Relaxed structures from a DFT study of the reaction BH* → B* + H* (decomposition of an adsorbed fragment; the group's H moves to a surface Ge atom that is bonded to its site) bridging neighbouring atoms of two dimers in one row (Ge and Ge) on otherwise clean Ge(001)-2×1

They can include metastable forms and reference structures, such as a clean host or a free molecule. Learned potentials proposed many of the starting structures, and made any amorphous part.

A slab (BGe112H33), relaxed in r2SCAN+rVV10 with the first 64 atoms held:
146
Lattice="16.001 0 0 0 16.001 0 0 0 22.5" pbc="T T F"
H 2 0.829 6
H 6 0.829 6
H 10.001 0.829 6
H 14.001 0.829 6
H 2 3.171 6
H 6 3.171 6
H 10.001 3.171 6
H 14.001 3.171 6
H 2 4.829 6
H 6 4.829 6
H 10.001 4.829 6
H 14.001 4.829 6
H 2 7.171 6
H 6 7.171 6
H 10.001 7.171 6
H 14.001 7.171 6
H 2 8.83 6
H 6 8.83 6
H 10.001 8.83 6
H 14.001 8.83 6
H 2 11.172 6
H 6 11.172 6
H 10.001 11.172 6
H 14.001 11.172 6
H 2 12.83 6
H 6 12.83 6
H 10.001 12.83 6
H 14.001 12.83 6
H 2 15.172 6
H 6 15.172 6
H 10.001 15.172 6
H 14.001 15.172 6
Ge 2 2 7
Ge 6 2 7
Ge 10.001 2 7
Ge 14.001 2 7
Ge 2 6 7
Ge 6 6 7
Ge 10.001 6 7
Ge 14.001 6 7
Ge 2 10.001 7
Ge 6 10.001 7
Ge 10.001 10.001 7
Ge 14.001 10.001 7
Ge 2 14.001 7
Ge 6 14.001 7
Ge 10.001 14.001 7
Ge 14.001 14.001 7
Ge 0 2 8.414
Ge 4 2 8.414
Ge 8.001 2 8.414
Ge 12.001 2 8.414
Ge 0 6 8.414
Ge 4 6 8.414
Ge 8.001 6 8.414
Ge 12.001 6 8.414
Ge 0 10.001 8.414
Ge 4 10.001 8.414
Ge 8.001 10.001 8.414
Ge 12.001 10.001 8.414
Ge 0 14.001 8.414
Ge 4 14.001 8.414
Ge 8.001 14.001 8.414
Ge 12.001 14.001 8.414
Ge 15.943 0.001 9.819
Ge 4.071 4.006 9.834
Ge 7.994 4.002 9.837
Ge 12.037 4.007 9.848
Ge 15.976 4.001 9.832
Ge 4.004 7.992 9.813
Ge 7.96 8.004 9.824
Ge 12.032 7.99 9.818
Ge 15.947 7.996 9.816
Ge 4.036 12.012 9.801
Ge 7.977 12 9.813
Ge 12.059 12.009 9.808
Ge 15.985 12.001 9.82
Ge 4.028 15.998 9.836
Ge 7.945 15.995 9.834
Ge 12.005 15.993 9.832
Ge 1.971 0.005 11.142
Ge 2.031 4.004 11.142
Ge 10 7.947 11.144
Ge 1.97 7.998 11.146
Ge 2.023 12.004 11.144
Ge 10.029 11.998 11.117
Ge 10.009 4.025 11.209
Ge 9.968 15.974 11.181
Ge 13.974 0.011 11.319
Ge 14.014 4.013 11.345
Ge 5.968 7.981 11.29
Ge 13.993 7.97 11.319
Ge 5.994 12.041 11.279
Ge 14.021 11.991 11.311
Ge 5.989 -0.001 11.358
Ge 6.046 4.018 11.353
Ge 1.998 2.004 12.533
Ge 1.999 6 12.54
Ge 2.019 10.003 12.53
Ge 10.117 9.986 12.46
Ge 1.987 14.006 12.53
Ge 9.985 1.985 12.554
Ge 10.011 6.02 12.639
Ge 9.902 13.943 12.568
Ge 5.92 10.017 12.656
Ge 14.045 9.986 12.75
Ge 6.006 2.012 12.811
Ge 13.997 1.999 12.795
Ge 6.025 6.035 12.827
Ge 13.96 5.997 12.83
Ge 5.997 13.986 12.825
Ge 14.024 13.998 12.754
Ge 8.09 10.05 13.751
Ge 0.086 1.879 14.128
Ge 3.909 2.137 14.132
Ge 11.912 2.149 14.143
Ge 3.918 5.875 14.129
Ge 0.075 6.137 14.124
Ge 11.995 9.75 14.1
Ge 0.105 9.864 14.116
Ge 3.929 10.133 14.13
Ge 3.893 13.873 14.125
Ge 11.925 13.985 14.082
Ge 0.082 14.133 14.133
Ge 8.093 1.904 14.156
Ge 11.884 6.035 14.203
Ge 8.065 14.002 14.234
Ge 8.077 6.227 14.277
Ge 3.004 0.006 14.914
Ge 10.915 0.051 14.928
Ge 0.983 4.013 14.916
Ge 3.022 8.002 14.913
Ge 11.059 11.854 14.875
Ge 0.983 11.998 14.909
Ge 9.035 4.056 14.966
Ge 9.023 8.263 15.486
Ge 8.67 11.861 15.507
Ge 0.614 0.009 15.743
Ge 3.375 4.007 15.745
Ge 11.412 4.051 15.704
Ge 0.628 8.002 15.741
Ge 3.375 12.004 15.741
Ge 11.544 7.974 15.778
Ge 8.557 15.98 15.765
B 7.914 9.93 15.877
H 6.75 9.899 16.15

A slab (BGe112H33), relaxed in r2SCAN+rVV10 with the first 64 atoms held:
146
Lattice="16.001 0 0 0 16.001 0 0 0 25" pbc="T T F"
H 2 0.829 6
H 6 0.829 6
H 10.001 0.829 6
H 14.001 0.829 6
H 2 3.171 6
H 6 3.171 6
H 10.001 3.171 6
H 14.001 3.171 6
H 2 4.829 6
H 6 4.829 6
H 10.001 4.829 6
H 14.001 4.829 6
H 2 7.171 6
H 6 7.171 6
H 10.001 7.171 6
H 14.001 7.171 6
H 2 8.83 6
H 6 8.83 6
H 10.001 8.83 6
H 14.001 8.83 6
H 2 11.172 6
H 6 11.172 6
H 10.001 11.172 6
H 14.001 11.172 6
H 2 12.83 6
H 6 12.83 6
H 10.001 12.83 6
H 14.001 12.83 6
H 2 15.172 6
H 6 15.172 6
H 10.001 15.172 6
H 14.001 15.172 6
Ge 2 2 7
Ge 6 2 7
Ge 10.001 2 7
Ge 14.001 2 7
Ge 2 6 7
Ge 6 6 7
Ge 10.001 6 7
Ge 14.001 6 7
Ge 2 10.001 7
Ge 6 10.001 7
Ge 10.001 10.001 7
Ge 14.001 10.001 7
Ge 2 14.001 7
Ge 6 14.001 7
Ge 10.001 14.001 7
Ge 14.001 14.001 7
Ge 0 2 8.414
Ge 4 2 8.414
Ge 8.001 2 8.414
Ge 12.001 2 8.414
Ge 0 6 8.414
Ge 4 6 8.414
Ge 8.001 6 8.414
Ge 12.001 6 8.414
Ge 0 10.001 8.414
Ge 4 10.001 8.414
Ge 8.001 10.001 8.414
Ge 12.001 10.001 8.414
Ge 0 14.001 8.414
Ge 4 14.001 8.414
Ge 8.001 14.001 8.414
Ge 12.001 14.001 8.414
Ge 15.943 0.001 9.82
Ge 4.071 4.006 9.833
Ge 7.995 4.002 9.836
Ge 12.038 4.007 9.848
Ge 15.976 4.001 9.833
Ge 4.004 7.992 9.813
Ge 7.961 8.005 9.824
Ge 12.033 7.99 9.818
Ge 15.947 7.996 9.816
Ge 4.035 12.012 9.801
Ge 7.978 12 9.812
Ge 12.06 12.009 9.808
Ge 15.984 12.001 9.82
Ge 4.027 15.998 9.835
Ge 7.945 15.995 9.833
Ge 12.007 15.994 9.833
Ge 1.972 0.004 11.144
Ge 2.031 4.002 11.143
Ge 10.002 7.948 11.145
Ge 1.97 7.997 11.146
Ge 2.023 12.005 11.145
Ge 10.03 11.998 11.117
Ge 10.01 4.025 11.209
Ge 9.968 15.973 11.18
Ge 13.975 0.011 11.322
Ge 14.015 4.011 11.347
Ge 5.968 7.982 11.29
Ge 13.994 7.97 11.32
Ge 5.993 12.04 11.277
Ge 14.021 11.994 11.314
Ge 5.988 -0.001 11.356
Ge 6.046 4.02 11.35
Ge 2.002 2.002 12.534
Ge 2.001 5.998 12.539
Ge 2.019 10.003 12.53
Ge 10.119 9.987 12.461
Ge 1.988 14.005 12.532
Ge 9.985 1.984 12.553
Ge 10.012 6.02 12.638
Ge 9.901 13.943 12.565
Ge 5.921 10.018 12.655
Ge 6.006 2.014 12.805
Ge 13.999 1.998 12.8
Ge 6.026 6.036 12.825
Ge 13.96 5.996 12.83
Ge 14.046 9.987 12.75
Ge 5.996 13.985 12.821
Ge 14.023 13.999 12.76
Ge 8.09 10.053 13.75
Ge 0.092 1.878 14.131
Ge 3.914 2.138 14.132
Ge 11.909 2.145 14.146
Ge 3.92 5.878 14.128
Ge 0.077 6.137 14.124
Ge 11.997 9.75 14.102
Ge 0.105 9.866 14.117
Ge 3.93 10.135 14.129
Ge 3.896 13.873 14.125
Ge 11.92 13.986 14.083
Ge 0.085 14.136 14.138
Ge 8.089 1.905 14.15
Ge 11.885 6.035 14.202
Ge 8.062 13.998 14.229
Ge 8.076 6.227 14.275
Ge 3.017 0.007 14.918
Ge 10.902 0.05 14.933
Ge 0.988 4.014 14.914
Ge 3.024 8.005 14.912
Ge 11.058 11.852 14.878
Ge 0.986 11.999 14.911
Ge 9.032 4.055 14.963
Ge 9.023 8.263 15.483
Ge 8.667 11.86 15.51
Ge 0.627 0.01 15.748
Ge 3.379 4.009 15.744
Ge 11.408 4.05 15.702
Ge 0.631 8.004 15.74
Ge 3.379 12.005 15.743
Ge 11.543 7.973 15.778
Ge 8.537 15.979 15.76
B 7.912 9.927 15.875
H 6.748 9.893 16.146

A slab (BGe112H35), relaxed in r2SCAN+rVV10 with the first 64 atoms held:
148
Lattice="16.001 0 0 0 16.001 0 0 0 25" pbc="T T F"
H 2 0.829 6
H 6 0.829 6
H 10.001 0.829 6
H 14.001 0.829 6
H 2 3.171 6
H 6 3.171 6
H 10.001 3.171 6
H 14.001 3.171 6
H 2 4.829 6
H 6 4.829 6
H 10.001 4.829 6
H 14.001 4.829 6
H 2 7.171 6
H 6 7.171 6
H 10.001 7.171 6
H 14.001 7.171 6
H 2 8.83 6
H 6 8.83 6
H 10.001 8.83 6
H 14.001 8.83 6
H 2 11.172 6
H 6 11.172 6
H 10.001 11.172 6
H 14.001 11.172 6
H 2 12.83 6
H 6 12.83 6
H 10.001 12.83 6
H 14.001 12.83 6
H 2 15.172 6
H 6 15.172 6
H 10.001 15.172 6
H 14.001 15.172 6
Ge 2 2 7
Ge 6 2 7
Ge 10.001 2 7
Ge 14.001 2 7
Ge 2 6 7
Ge 6 6 7
Ge 10.001 6 7
Ge 14.001 6 7
Ge 2 10.001 7
Ge 6 10.001 7
Ge 10.001 10.001 7
Ge 14.001 10.001 7
Ge 2 14.001 7
Ge 6 14.001 7
Ge 10.001 14.001 7
Ge 14.001 14.001 7
Ge 0 2 8.414
Ge 4 2 8.414
Ge 8.001 2 8.414
Ge 12.001 2 8.414
Ge 0 6 8.414
Ge 4 6 8.414
Ge 8.001 6 8.414
Ge 12.001 6 8.414
Ge 0 10.001 8.414
Ge 4 10.001 8.414
Ge 8.001 10.001 8.414
Ge 12.001 10.001 8.414
Ge 0 14.001 8.414
Ge 4 14.001 8.414
Ge 8.001 14.001 8.414
Ge 12.001 14.001 8.414
Ge 15.937 0.001 9.824
Ge 4.066 4.005 9.833
Ge 7.986 4.001 9.83
Ge 12.04 4.007 9.843
Ge 15.976 4.001 9.83
Ge 4 7.991 9.81
Ge 7.955 7.999 9.818
Ge 12.03 7.988 9.812
Ge 15.945 7.997 9.819
Ge 4.046 12.011 9.806
Ge 7.986 12.003 9.816
Ge 12.066 12.009 9.809
Ge 15.992 12.004 9.821
Ge 4.026 15.997 9.839
Ge 7.944 15.999 9.834
Ge 11.998 15.995 9.837
Ge 1.968 0.002 11.145
Ge 2.027 4 11.144
Ge 1.969 7.999 11.148
Ge 9.995 7.966 11.128
Ge 2.032 12.005 11.146
Ge 10.038 12.014 11.12
Ge 10.004 4.018 11.189
Ge 9.958 15.971 11.189
Ge 13.967 0.008 11.329
Ge 14.015 4.008 11.343
Ge 5.963 7.982 11.282
Ge 13.985 7.985 11.32
Ge 6.007 12.031 11.288
Ge 14.032 12.007 11.312
Ge 6.042 4.007 11.35
Ge 5.99 15.988 11.361
Ge 10.135 9.991 12.424
Ge 1.996 2.002 12.535
Ge 9.984 1.993 12.549
Ge 1.992 5.998 12.538
Ge 2.029 10.002 12.533
Ge 1.996 14.003 12.537
Ge 9.99 6.02 12.596
Ge 9.939 13.959 12.579
Ge 5.947 10.003 12.666
Ge 14.062 10.001 12.749
Ge 6.002 2.002 12.81
Ge 13.99 2.003 12.802
Ge 5.996 6.03 12.809
Ge 13.976 6.004 12.815
Ge 6.021 13.976 12.836
Ge 14.008 14.003 12.779
Ge 8.13 10.025 13.736
Ge 11.965 9.995 14.027
Ge 0.083 1.877 14.131
Ge 3.906 2.131 14.133
Ge 11.898 2.15 14.145
Ge 3.905 5.873 14.131
Ge 0.079 6.138 14.133
Ge 0.116 9.876 14.121
Ge 3.945 10.134 14.13
Ge 3.91 13.87 14.13
Ge 11.906 13.964 14.094
Ge 0.085 14.134 14.136
Ge 8.09 1.885 14.153
Ge 11.873 5.927 14.151
Ge 8.058 6.186 14.224
Ge 8.101 13.977 14.239
Ge 3.01 -0.001 14.919
Ge 10.956 0.041 14.95
Ge 0.98 4.008 14.921
Ge 3.027 8.009 14.913
Ge 0.999 12.007 14.917
Ge 9.012 4.029 14.979
Ge 11.327 8.025 15.303
Ge 11.249 11.939 15.315
Ge 8.766 11.835 15.445
Ge 8.848 8.235 15.483
Ge 0.62 0.006 15.746
Ge 3.373 4.003 15.747
Ge 11.402 4.032 15.747
Ge 0.635 8.01 15.743
Ge 3.393 12.002 15.747
Ge 8.586 15.971 15.763
B 7.906 10.013 15.905
H 6.733 9.993 16.134
H 11.865 8.097 16.745
H 11.848 11.928 16.732

A slab (BGe112H33), relaxed in r2SCAN+rVV10 with the first 64 atoms held:
146
Lattice="16.001 0 0 0 16.001 0 0 0 25" pbc="T T F"
H 2 0.829 6
H 6 0.829 6
H 10.001 0.829 6
H 14.001 0.829 6
H 2 3.171 6
H 6 3.171 6
H 10.001 3.171 6
H 14.001 3.171 6
H 2 4.829 6
H 6 4.829 6
H 10.001 4.829 6
H 14.001 4.829 6
H 2 7.171 6
H 6 7.171 6
H 10.001 7.171 6
H 14.001 7.171 6
H 2 8.83 6
H 6 8.83 6
H 10.001 8.83 6
H 14.001 8.83 6
H 2 11.172 6
H 6 11.172 6
H 10.001 11.172 6
H 14.001 11.172 6
H 2 12.83 6
H 6 12.83 6
H 10.001 12.83 6
H 14.001 12.83 6
H 2 15.172 6
H 6 15.172 6
H 10.001 15.172 6
H 14.001 15.172 6
Ge 2 2 7
Ge 6 2 7
Ge 10.001 2 7
Ge 14.001 2 7
Ge 2 6 7
Ge 6 6 7
Ge 10.001 6 7
Ge 14.001 6 7
Ge 2 10.001 7
Ge 6 10.001 7
Ge 10.001 10.001 7
Ge 14.001 10.001 7
Ge 2 14.001 7
Ge 6 14.001 7
Ge 10.001 14.001 7
Ge 14.001 14.001 7
Ge 0 2 8.414
Ge 4 2 8.414
Ge 8.001 2 8.414
Ge 12.001 2 8.414
Ge 0 6 8.414
Ge 4 6 8.414
Ge 8.001 6 8.414
Ge 12.001 6 8.414
Ge 0 10.001 8.414
Ge 4 10.001 8.414
Ge 8.001 10.001 8.414
Ge 12.001 10.001 8.414
Ge 0 14.001 8.414
Ge 4 14.001 8.414
Ge 8.001 14.001 8.414
Ge 12.001 14.001 8.414
Ge 15.94 0.001 9.822
Ge 4.067 4.004 9.831
Ge 7.985 4.002 9.829
Ge 12.038 4.008 9.844
Ge 15.978 4.001 9.829
Ge 3.999 7.99 9.807
Ge 7.956 8 9.823
Ge 12.028 7.989 9.815
Ge 15.945 7.997 9.818
Ge 4.046 12.012 9.804
Ge 7.988 12.003 9.82
Ge 12.062 12.01 9.814
Ge 15.991 12.004 9.819
Ge 4.027 15.997 9.838
Ge 7.944 15.998 9.834
Ge 11.997 15.995 9.837
Ge 1.97 0.003 11.144
Ge 2.029 4.001 11.143
Ge 1.969 7.999 11.145
Ge 9.998 7.969 11.142
Ge 2.031 12.005 11.143
Ge 10.038 12.02 11.133
Ge 10.001 4.019 11.191
Ge 9.959 15.971 11.189
Ge 13.97 0.01 11.323
Ge 6.04 4.004 11.348
Ge 14.017 4.005 11.338
Ge 5.958 7.975 11.281
Ge 13.985 7.985 11.319
Ge 6.003 12.033 11.286
Ge 14.033 12.009 11.311
Ge 5.99 15.987 11.36
Ge 1.997 2.002 12.534
Ge 9.986 1.994 12.544
Ge 1.994 6 12.536
Ge 2.027 10.003 12.528
Ge 10.121 9.997 12.453
Ge 1.997 14.004 12.535
Ge 9.983 6.027 12.609
Ge 9.93 13.959 12.595
Ge 5.93 10 12.655
Ge 14.065 10.002 12.745
Ge 6.006 2 12.81
Ge 13.992 2.002 12.798
Ge 5.997 6.023 12.809
Ge 13.985 5.999 12.808
Ge 6.021 13.977 12.838
Ge 14.017 14.007 12.772
Ge 8.096 10.026 13.736
Ge 11.99 9.999 14.048
Ge 0.084 1.875 14.129
Ge 3.909 2.129 14.131
Ge 11.898 2.138 14.133
Ge 3.906 5.871 14.13
Ge 11.892 5.907 14.145
Ge 0.081 6.135 14.131
Ge 0.117 9.875 14.115
Ge 3.938 10.131 14.127
Ge 3.908 13.868 14.127
Ge 11.924 13.962 14.095
Ge 0.087 14.136 14.134
Ge 8.094 1.876 14.152
Ge 8.049 6.181 14.237
Ge 8.09 13.981 14.253
Ge 10.965 0.03 14.938
Ge 0.982 4.004 14.917
Ge 3.024 8.004 14.914
Ge 0.997 12.007 14.912
Ge 3.011 15.999 14.918
Ge 9.013 4.022 14.971
Ge 11.336 8.011 15.295
Ge 11.261 11.948 15.338
Ge 8.759 11.831 15.44
Ge 8.856 8.236 15.474
Ge 0.62 0.007 15.745
Ge 3.37 4 15.744
Ge 11.403 4.015 15.735
Ge 0.63 8.008 15.741
Ge 3.388 12 15.743
Ge 8.596 15.974 15.773
B 7.899 10.009 15.896
H 6.732 9.981 16.156

A slab (BGe112H33), relaxed in r2SCAN+rVV10 with the first 64 atoms held:
146
Lattice="16.001 0 0 0 16.001 0 0 0 25" pbc="T T F"
H 2 0.829 6
H 6 0.829 6
H 10.001 0.829 6
H 14.001 0.829 6
H 2 3.171 6
H 6 3.171 6
H 10.001 3.171 6
H 14.001 3.171 6
H 2 4.829 6
H 6 4.829 6
H 10.001 4.829 6
H 14.001 4.829 6
H 2 7.171 6
H 6 7.171 6
H 10.001 7.171 6
H 14.001 7.171 6
H 2 8.83 6
H 6 8.83 6
H 10.001 8.83 6
H 14.001 8.83 6
H 2 11.172 6
H 6 11.172 6
H 10.001 11.172 6
H 14.001 11.172 6
H 2 12.83 6
H 6 12.83 6
H 10.001 12.83 6
H 14.001 12.83 6
H 2 15.172 6
H 6 15.172 6
H 10.001 15.172 6
H 14.001 15.172 6
Ge 2 2 7
Ge 6 2 7
Ge 10.001 2 7
Ge 14.001 2 7
Ge 2 6 7
Ge 6 6 7
Ge 10.001 6 7
Ge 14.001 6 7
Ge 2 10.001 7
Ge 6 10.001 7
Ge 10.001 10.001 7
Ge 14.001 10.001 7
Ge 2 14.001 7
Ge 6 14.001 7
Ge 10.001 14.001 7
Ge 14.001 14.001 7
Ge 0 2 8.414
Ge 4 2 8.414
Ge 8.001 2 8.414
Ge 12.001 2 8.414
Ge 0 6 8.414
Ge 4 6 8.414
Ge 8.001 6 8.414
Ge 12.001 6 8.414
Ge 0 10.001 8.414
Ge 4 10.001 8.414
Ge 8.001 10.001 8.414
Ge 12.001 10.001 8.414
Ge 0 14.001 8.414
Ge 4 14.001 8.414
Ge 8.001 14.001 8.414
Ge 12.001 14.001 8.414
Ge 15.931 -0.001 9.826
Ge 4.058 4.003 9.831
Ge 7.982 4.002 9.827
Ge 12.039 4.006 9.839
Ge 15.974 4.002 9.828
Ge 4.004 7.995 9.813
Ge 7.961 8.002 9.821
Ge 12.044 7.986 9.801
Ge 15.944 7.999 9.823
Ge 4.054 12.006 9.814
Ge 7.988 12.004 9.818
Ge 12.08 12.013 9.805
Ge 15.992 12.002 9.823
Ge 4.02 15.997 9.838
Ge 7.946 15.998 9.837
Ge 11.995 15.996 9.838
Ge 1.964 -0.001 11.146
Ge 2.021 3.998 11.146
Ge 1.971 8 11.148
Ge 10.016 7.983 11.111
Ge 2.033 12.002 11.148
Ge 10.048 12.033 11.106
Ge 10 4.015 11.179
Ge 9.958 15.972 11.196
Ge 6.035 3.997 11.344
Ge 14.013 4.003 11.339
Ge 5.969 7.992 11.291
Ge 13.98 7.992 11.33
Ge 6.018 12.02 11.307
Ge 14.035 12.006 11.323
Ge 13.959 15.998 11.333
Ge 5.985 15.989 11.356
Ge 10.185 10.013 12.395
Ge 1.992 2 12.536
Ge 9.997 2.002 12.549
Ge 1.982 5.998 12.534
Ge 2.017 10.001 12.537
Ge 1.986 14.001 12.539
Ge 9.999 6.028 12.563
Ge 9.964 13.959 12.594
Ge 5.952 9.997 12.713
Ge 5.999 1.998 12.814
Ge 13.985 1.998 12.795
Ge 5.962 6.023 12.793
Ge 13.972 5.999 12.808
Ge 14.013 10.002 12.772
Ge 6.002 13.979 12.835
Ge 13.97 13.996 12.792
Ge 8.196 10.009 13.711
Ge 0.074 1.87 14.128
Ge 8.093 1.854 14.147
Ge 3.901 2.13 14.136
Ge 11.902 2.115 14.147
Ge 3.886 5.874 14.137
Ge 11.864 5.917 14.14
Ge 0.07 6.131 14.132
Ge 0.092 9.874 14.117
Ge 3.925 10.135 14.149
Ge 11.933 10.134 14.106
Ge 3.895 13.871 14.135
Ge 0.063 14.13 14.126
Ge 8.053 6.104 14.156
Ge 11.894 13.823 14.157
Ge 8.096 14.047 14.209
Ge 2.997 0 14.922
Ge 0.974 3.999 14.916
Ge 3.003 8.009 14.92
Ge 0.972 12.006 14.915
Ge 11.005 15.967 14.912
Ge 9.034 3.979 14.987
Ge 11.369 8.056 15.255
Ge 8.843 8.16 15.375
Ge 8.818 11.876 15.358
Ge 0.605 -0.001 15.738
Ge 11.42 4.016 15.742
Ge 0.613 8.007 15.741
Ge 3.362 3.999 15.751
Ge 11.416 11.927 15.774
Ge 3.363 12.009 15.754
Ge 8.637 15.976 15.769
B 8.31 10.032 15.893
H 11.796 8.079 16.736

A slab (BGe112H33), relaxed in r2SCAN+rVV10 with the first 64 atoms held:
146
Lattice="16.001 0 0 0 16.001 0 0 0 25" pbc="T T F"
H 2 0.829 6
H 6 0.829 6
H 10.001 0.829 6
H 14.001 0.829 6
H 2 3.171 6
H 6 3.171 6
H 10.001 3.171 6
H 14.001 3.171 6
H 2 4.829 6
H 6 4.829 6
H 10.001 4.829 6
H 14.001 4.829 6
H 2 7.171 6
H 6 7.171 6
H 10.001 7.171 6
H 14.001 7.171 6
H 2 8.83 6
H 6 8.83 6
H 10.001 8.83 6
H 14.001 8.83 6
H 2 11.172 6
H 6 11.172 6
H 10.001 11.172 6
H 14.001 11.172 6
H 2 12.83 6
H 6 12.83 6
H 10.001 12.83 6
H 14.001 12.83 6
H 2 15.172 6
H 6 15.172 6
H 10.001 15.172 6
H 14.001 15.172 6
Ge 2 2 7
Ge 6 2 7
Ge 10.001 2 7
Ge 14.001 2 7
Ge 2 6 7
Ge 6 6 7
Ge 10.001 6 7
Ge 14.001 6 7
Ge 2 10.001 7
Ge 6 10.001 7
Ge 10.001 10.001 7
Ge 14.001 10.001 7
Ge 2 14.001 7
Ge 6 14.001 7
Ge 10.001 14.001 7
Ge 14.001 14.001 7
Ge 0 2 8.414
Ge 4 2 8.414
Ge 8.001 2 8.414
Ge 12.001 2 8.414
Ge 0 6 8.414
Ge 4 6 8.414
Ge 8.001 6 8.414
Ge 12.001 6 8.414
Ge 0 10.001 8.414
Ge 4 10.001 8.414
Ge 8.001 10.001 8.414
Ge 12.001 10.001 8.414
Ge 0 14.001 8.414
Ge 4 14.001 8.414
Ge 8.001 14.001 8.414
Ge 12.001 14.001 8.414
Ge 15.935 0 9.823
Ge 4.062 4.004 9.832
Ge 7.992 4.002 9.834
Ge 12.036 4.007 9.845
Ge 15.968 4.003 9.833
Ge 4.002 7.995 9.815
Ge 7.953 8 9.814
Ge 12.039 7.986 9.805
Ge 15.94 7.998 9.821
Ge 4.053 12.006 9.812
Ge 7.992 12.001 9.82
Ge 12.075 12.013 9.803
Ge 15.989 12.001 9.825
Ge 4.021 15.998 9.836
Ge 7.944 15.999 9.832
Ge 12.001 15.995 9.832
Ge 1.966 0.002 11.145
Ge 2.022 4.001 11.142
Ge 1.966 7.998 11.147
Ge 9.999 7.955 11.103
Ge 2.032 12.001 11.146
Ge 10.053 12.007 11.114
Ge 10.006 4.022 11.203
Ge 9.963 15.977 11.179
Ge 13.964 0.008 11.327
Ge 6.04 4.005 11.345
Ge 14.006 4.017 11.35
Ge 5.968 7.991 11.293
Ge 13.982 7.984 11.33
Ge 6.018 12.021 11.304
Ge 14.026 11.998 11.321
Ge 5.986 -0.001 11.353
Ge 10.182 9.97 12.392
Ge 1.994 2.002 12.534
Ge 1.981 5.997 12.537
Ge 2.016 10.001 12.536
Ge 1.989 14.002 12.535
Ge 9.991 1.987 12.552
Ge 10.009 6.037 12.599
Ge 9.954 13.961 12.56
Ge 5.949 9.999 12.712
Ge 6.003 2.007 12.814
Ge 13.989 2.003 12.798
Ge 5.972 6.029 12.802
Ge 13.938 6.007 12.833
Ge 14.009 9.998 12.772
Ge 5.995 13.988 12.821
Ge 14.001 14 12.775
Ge 8.194 10.013 13.712
Ge 0.08 1.879 14.127
Ge 3.904 2.139 14.134
Ge 3.889 5.877 14.135
Ge 0.058 6.138 14.125
Ge 11.93 9.827 14.1
Ge 0.089 9.872 14.117
Ge 3.922 10.134 14.147
Ge 3.897 13.875 14.132
Ge 11.897 13.955 14.097
Ge 0.076 14.131 14.134
Ge 8.097 1.886 14.152
Ge 11.906 2.151 14.15
Ge 8.055 6.136 14.187
Ge 11.846 6.071 14.201
Ge 8.088 14.074 14.184
Ge 3.003 0.008 14.916
Ge 0.972 4.013 14.916
Ge 3.001 8.008 14.922
Ge 0.981 12 14.915
Ge 10.962 0.041 14.954
Ge 9.05 4.016 14.991
Ge 8.745 11.896 15.328
Ge 11.272 11.879 15.266
Ge 8.904 8.173 15.418
Ge 0.613 0.007 15.742
Ge 11.424 4.07 15.701
Ge 0.609 8.006 15.74
Ge 3.364 4.005 15.751
Ge 11.499 8.03 15.772
Ge 3.374 12.01 15.754
Ge 8.587 15.992 15.778
B 8.302 10.011 15.894
H 11.73 11.924 16.735
